Relaxed structures: F-43m TbNiSb(100) on P4/nmm NaMgAs(001)

2 cells of TbNiSb(100) on 2 of NaMgAs(001), with [001] along [110]; the film is strained by −2.2% and −2.2% in the plane and +1.3% along its normal. The learned potential PET-MAD placed the film on the substrate, for up to three pairs of terminations. DFT then relaxed up to 6 Å on each side of the interface, with the rest of the substrate held and the rest of the film rigid, and the same atoms of each slab alone.

The interface (12 As, 12 Mg, 12 Na, 14 Ni, 14 Sb and 14 Tb atoms), relaxed in r2SCAN+rVV10:
78
Lattice="4.3654 4.3654 0 -4.3654 4.3654 0 0 0 56" pbc="T T F"
Na -0.007 2.186 7.025
Na -0.007 6.552 7.025
As -2.193 4.369 7.946
As 2.172 4.369 7.946
Mg 2.173 2.184 9.505
Mg -0.012 4.365 9.504
Mg 4.353 4.365 9.504
Mg 2.173 6.549 9.505
As -0.008 2.185 11.033
As -0.008 6.55 11.033
Na -2.183 4.365 12.048
Na 2.183 4.365 12.048
Na 0 2.183 13.957
Na 0 6.548 13.957
As -2.183 4.365 15.002
As 2.183 4.365 15.002
Mg 0 0 16.544
Mg -2.183 2.183 16.544
Mg 2.183 2.183 16.544
Mg 0 4.365 16.544
As 0 2.183 18.087
As 0 6.548 18.087
Na -2.183 4.365 19.132
Na 2.183 4.365 19.132
Na 0 2.183 21.041
Na 0 6.548 21.041
As -2.192 4.36 22.087
As 2.173 4.372 22.087
Mg 2.177 2.183 23.568
Mg -0.01 4.36 23.626
Mg 4.356 4.372 23.626
Mg 2.17 6.549 23.658
As -0.041 2.184 25.193
As 0.022 6.549 25.223
Na 2.199 4.122 25.938
Na -2.166 4.61 25.938
Ni 1.544 6.549 27.185
Tb -0.31 2.184 28.489
Tb -0.549 6.549 28.636
Sb -2.605 4.277 28.761
Sb 1.76 4.457 28.761
Ni -0.413 4.343 30.261
Ni 3.952 4.391 30.261
Sb -0.391 2.184 31.815
Sb -0.42 6.55 31.84
Tb -2.59 4.356 31.882
Tb 1.776 4.378 31.882
Ni 1.78 2.184 33.444
Ni 1.78 6.55 33.444
Tb -0.403 2.184 35.043
Sb -2.586 4.367 35.043
Sb 1.78 4.367 35.043
Tb -0.403 6.55 35.043
Ni -0.403 4.367 36.642
Ni 3.962 4.367 36.642
Sb -0.403 2.184 38.24
Tb -2.586 4.367 38.24
Tb 1.78 4.367 38.24
Sb -0.403 6.55 38.24
Ni 1.78 2.184 39.839
Ni 1.78 6.55 39.839
Tb -0.403 2.184 41.438
Sb -2.586 4.367 41.438
Sb 1.78 4.367 41.438
Tb -0.403 6.55 41.438
Ni -0.403 4.367 43.037
Ni 3.962 4.367 43.037
Sb -0.402 2.179 44.618
Tb -2.579 4.368 44.614
Tb 1.775 4.369 44.614
Sb -0.403 6.559 44.618
Ni 1.78 2.186 46.193
Ni 1.78 6.552 46.194
Tb -0.401 2.11 47.797
Sb -2.572 4.373 47.814
Sb 1.767 4.372 47.814
Tb -0.4 6.635 47.796
Ni -0.403 4.366 49.049

The strained slab of F-43m TbNiSb(100) alone (14 Ni, 14 Sb and 14 Tb atoms), relaxed in r2SCAN+rVV10:
42
Lattice="4.3654 4.3654 0 -4.3654 4.3654 0 0 0 35.84" pbc="T T F"
Ni 1.792 6.551 7.145
Sb -2.574 4.359 8.342
Sb 1.792 4.377 8.342
Tb -0.306 2.185 8.362
Tb -0.476 6.551 8.362
Ni -0.391 4.368 9.972
Ni 3.974 4.367 9.972
Sb -0.381 2.185 11.535
Tb -2.574 4.357 11.542
Tb 1.791 4.378 11.542
Sb -0.402 6.55 11.535
Ni 1.791 2.185 13.126
Ni 1.791 6.55 13.126
Tb -0.392 2.185 14.725
Sb -2.575 4.367 14.725
Sb 1.791 4.367 14.725
Tb -0.392 6.55 14.725
Ni -0.392 4.367 16.324
Ni 3.973 4.367 16.324
Sb -0.392 2.185 17.923
Tb -2.575 4.367 17.923
Tb 1.791 4.367 17.923
Sb -0.392 6.55 17.923
Ni 1.791 2.185 19.522
Ni 1.791 6.55 19.522
Tb -0.392 2.185 21.121
Sb -2.575 4.367 21.121
Sb 1.791 4.367 21.121
Tb -0.392 6.55 21.121
Ni -0.392 4.367 22.719
Ni 3.973 4.367 22.719
Sb -0.39 2.179 24.301
Tb -2.568 4.369 24.296
Tb 1.786 4.37 24.296
Sb -0.391 6.559 24.301
Ni 1.792 2.187 25.876
Ni 1.791 6.552 25.876
Tb -0.39 2.11 27.48
Sb -2.56 4.374 27.497
Sb 1.778 4.372 27.497
Tb -0.389 6.636 27.478
Ni -0.392 4.366 28.731
